Relaxed point defects in HgK2O2 (I4/mmm)

Each is one defect in a periodic cell, named by the atoms that it adds and removes. Nearby atoms may have rearranged, and its site needn't be the most stable one. Unless it was free, the lattice is the bulk crystal's, which may come from another functional.

One interstitial K atom (Hg25K51O50, charge +1), relaxed in r2SCAN:
126
Lattice="0 0 -13.9565 -9.7464 -9.7464 -6.9782 -9.7464 9.7464 -6.9782" pbc="T T T"
K -17.506 1.92 -25.547
K -15.564 -0.019 -23.315
K -15.496 3.905 -23.282
O -13.62 -5.844 -22.858
O -17.529 -1.955 -22.914
O -13.642 -1.956 -22.948
O -17.451 1.889 -22.88
O -13.627 1.938 -22.916
O -13.616 5.865 -22.917
Hg -13.703 -1.884 -20.977
Hg -9.724 -5.836 -20.885
Hg -17.536 -1.941 -20.935
Hg -17.478 1.892 -20.894
Hg -13.645 1.948 -20.934
Hg -9.747 1.949 -20.933
O -17.554 -1.936 -18.956
O -13.704 -1.861 -18.991
O -9.661 -1.834 -18.999
O -13.657 1.965 -18.952
O -9.734 1.973 -18.952
O -13.661 5.829 -18.954
O -9.738 5.838 -18.953
O -9.688 9.664 -18.992
O -9.684 -5.809 -18.896
K -11.665 -3.454 -18.846
K -7.738 -3.837 -18.566
K -15.614 0.03 -18.556
K -7.769 0.046 -18.551
K -11.692 0.09 -18.585
K -11.696 3.901 -18.575
K -11.701 7.712 -18.586
K -7.78 7.776 -18.555
K -15.585 3.895 -18.546
K -7.809 3.908 -18.545
K -11.7 -5.844 -17.427
K -13.671 -1.908 -16.325
K -9.689 -1.889 -16.325
K -5.799 -1.919 -16.338
K -17.533 1.955 -16.293
K -13.643 1.958 -16.304
K -9.732 1.965 -16.304
K -5.843 1.963 -16.29
K -13.648 5.831 -16.305
K -9.738 5.84 -16.304
K -5.851 5.845 -16.291
K -9.712 9.708 -16.323
K -9.28 -5.815 -16.066
O -11.654 -3.816 -15.986
O -11.684 -0.004 -15.967
O -3.88 0.011 -15.975
O -7.674 -3.811 -15.89
O -15.6 0.008 -15.937
O -7.768 0.019 -15.934
O -15.597 3.893 -15.906
O -11.689 3.898 -15.937
O -7.783 3.904 -15.905
Hg -11.683 -3.872 -13.998
Hg -3.895 -3.896 -13.957
Hg -3.962 -0.072 -14.005
Hg -15.599 -0.004 -13.958
Hg -11.694 -0.001 -13.985
Hg -7.788 -0.005 -13.956
Hg -11.694 3.9 -13.956
Hg -7.717 -3.829 -13.905
Hg -7.791 3.899 -13.925
Hg -3.918 3.892 -13.905
O -11.694 -7.772 -12.027
O -11.704 -3.917 -12.023
O -3.984 -0.106 -12.02
O -15.59 -0.007 -11.979
O -11.704 -0.006 -12.005
O -7.817 -0.02 -11.978
O -11.7 3.901 -11.975
O -7.806 -7.794 -11.944
O -15.592 -3.894 -11.941
O -7.809 -3.907 -11.936
K -1.977 1.504 -11.852
O -7.793 3.896 -11.943
O -3.97 3.875 -11.916
K -9.743 -5.847 -11.57
K -5.876 -1.989 -11.574
K -13.643 -1.941 -11.62
K -9.761 -1.948 -11.621
K -13.639 1.948 -11.609
K -9.766 1.943 -11.607
K -5.906 1.897 -11.589
K -13.631 5.859 -11.609
K -9.759 5.855 -11.609
K -5.888 5.886 -11.589
K -11.687 -7.8 -9.361
K -11.694 -3.894 -9.36
K -11.699 0.008 -9.366
K -7.839 -0.03 -9.361
K -11.683 7.79 -9.366
K -7.822 7.818 -9.358
K -7.793 -3.912 -9.312
K -3.952 -0.061 -9.345
K -11.694 3.899 -9.337
K -7.891 3.894 -9.326
K -4.365 3.871 -9.079
O -9.739 -9.738 -8.993
O -9.754 -1.96 -8.997
O -5.868 -1.971 -8.956
O -1.95 -1.945 -8.99
O -9.767 1.933 -8.958
O -1.982 1.868 -9.011
O -9.757 5.859 -8.959
O -9.759 -5.852 -8.903
O -5.962 1.859 -8.912
O -5.937 5.911 -8.92
Hg -9.676 -1.871 -7.027
Hg -5.854 -1.941 -6.978
Hg -1.95 -1.944 -7.008
Hg -1.961 1.927 -7.023
Hg -9.744 5.852 -6.978
Hg -9.685 9.686 -7.021
Hg -5.852 -5.845 -6.948
Hg -5.927 1.881 -6.927
Hg -5.915 5.911 -6.934
O -5.86 -5.839 -4.965
O -5.83 -1.921 -5
O -1.948 -1.936 -5.027
O -5.841 1.965 -4.958
K -3.886 0.006 -4.642
K -0.006 -0.002 -4.643
K -3.906 3.905 -4.591

One interstitial O atom (Hg25K50O51, charge -2), relaxed in r2SCAN:
126
Lattice="0 0 -13.9565 -9.7464 -9.7464 -6.9782 -9.7464 9.7464 -6.9782" pbc="T T T"
K -15.609 0.002 -23.309
K -15.557 3.931 -23.252
O -13.671 5.816 -22.955
O -13.637 -5.823 -22.917
O -17.528 -1.95 -22.917
O -13.639 -1.95 -22.916
O -17.538 1.949 -22.916
O -13.637 1.922 -22.916
Hg -13.641 -5.824 -20.935
Hg -9.751 -5.824 -20.935
Hg -13.649 -1.949 -20.935
Hg -13.641 1.926 -20.935
Hg -9.75 1.926 -20.935
Hg -9.868 5.971 -20.935
O -11.699 7.782 -20.935
O -13.645 -5.819 -18.954
O -9.754 -5.82 -18.953
O -17.535 -1.948 -18.954
O -13.647 -1.948 -18.954
O -9.752 -1.948 -18.954
O -13.645 1.923 -18.953
O -9.753 1.924 -18.953
O -9.723 -9.714 -18.917
O -9.719 5.817 -18.915
K -7.833 -7.83 -18.615
K -11.698 -3.905 -18.575
K -7.781 -3.9 -18.559
K -15.615 0.004 -18.558
K -11.698 0.01 -18.575
K -7.781 0.004 -18.56
K -7.832 3.933 -18.617
K -11.699 3.971 -18.626
K -7.872 7.798 -18.629
K -9.739 -5.867 -16.332
K -13.649 -1.95 -16.316
K -9.733 -1.95 -16.315
K -5.772 -1.951 -16.263
K -17.573 1.915 -16.277
K -5.811 1.914 -16.275
K -13.645 1.966 -16.333
K -9.739 1.967 -16.333
K -5.863 5.844 -16.331
K -13.626 5.862 -16.339
K -9.761 5.863 -16.339
K -9.761 9.728 -16.339
O -19.46 0.029 -15.975
O -3.922 0.031 -15.976
O -11.692 -7.786 -15.937
O -15.563 -3.895 -15.937
O -11.691 -3.898 -15.938
O -7.819 -3.896 -15.938
O -15.564 -0.005 -15.937
O -11.691 -0.003 -15.938
O -7.818 -0.005 -15.938
O -15.593 3.895 -15.938
O -11.692 3.885 -15.938
O -7.791 3.896 -15.938
O -11.692 7.796 -15.921
Hg -7.802 -7.802 -13.957
Hg -15.571 -3.895 -13.956
Hg -11.696 -3.903 -13.957
Hg -7.82 -3.895 -13.957
Hg -3.775 -3.775 -13.957
Hg -3.774 -0.121 -13.957
Hg -0.123 -0.12 -13.957
Hg -15.572 -0.004 -13.956
Hg -11.696 0.005 -13.957
Hg -7.819 -0.003 -13.957
Hg -11.696 3.9 -13.957
Hg -7.801 3.904 -13.957
Hg -7.799 7.798 -13.957
O -11.7 -7.784 -11.976
O -7.8 -7.794 -11.975
O -15.572 -3.893 -11.975
O -11.701 -3.896 -11.976
O -7.828 -3.893 -11.975
O -15.573 -0.003 -11.975
O -11.701 0 -11.976
O -7.827 -0.002 -11.975
O -11.7 3.888 -11.976
O -7.799 3.898 -11.975
O -3.934 -3.929 -11.937
O -3.932 0.032 -11.939
K -9.747 -5.864 -11.581
K -5.818 -5.815 -11.639
K -13.657 -1.948 -11.598
K -9.743 -1.948 -11.598
K -5.78 -1.949 -11.648
K -5.818 1.919 -11.637
K -1.954 1.882 -11.646
K -13.652 1.969 -11.58
K -9.748 1.969 -11.58
K -5.869 5.847 -11.579
K -9.765 5.866 -11.575
K -1.953 -1.948 -11.535
K -7.775 -3.902 -9.355
K -7.776 0.002 -9.355
K -3.879 -0.018 -9.361
K -3.898 3.88 -9.354
K -11.69 7.797 -9.399
K -11.694 -3.908 -9.338
K -11.693 0.008 -9.338
K -7.826 3.93 -9.297
K -11.692 3.969 -9.287
K -7.865 7.795 -9.285
O -9.746 -5.823 -8.96
O -9.744 -1.951 -8.96
O -5.856 -1.95 -8.958
O -9.746 1.921 -8.96
O -5.845 1.949 -8.96
O -9.71 5.815 -8.998
Hg -5.844 -5.843 -6.978
Hg -9.742 -1.949 -6.978
Hg -5.846 -1.949 -6.977
Hg -1.949 -1.95 -6.978
Hg -5.843 1.944 -6.978
Hg -1.949 1.947 -6.978
O -5.854 -5.848 -4.996
O -5.863 -1.948 -4.996
O -1.952 -1.948 -5.013
O -5.852 1.951 -4.997
K -3.884 -3.88 -4.597
K -3.884 -0.017 -4.597
K -0.019 -0.016 -4.596
K -3.906 3.882 -4.603
K -1.946 1.88 -2.311
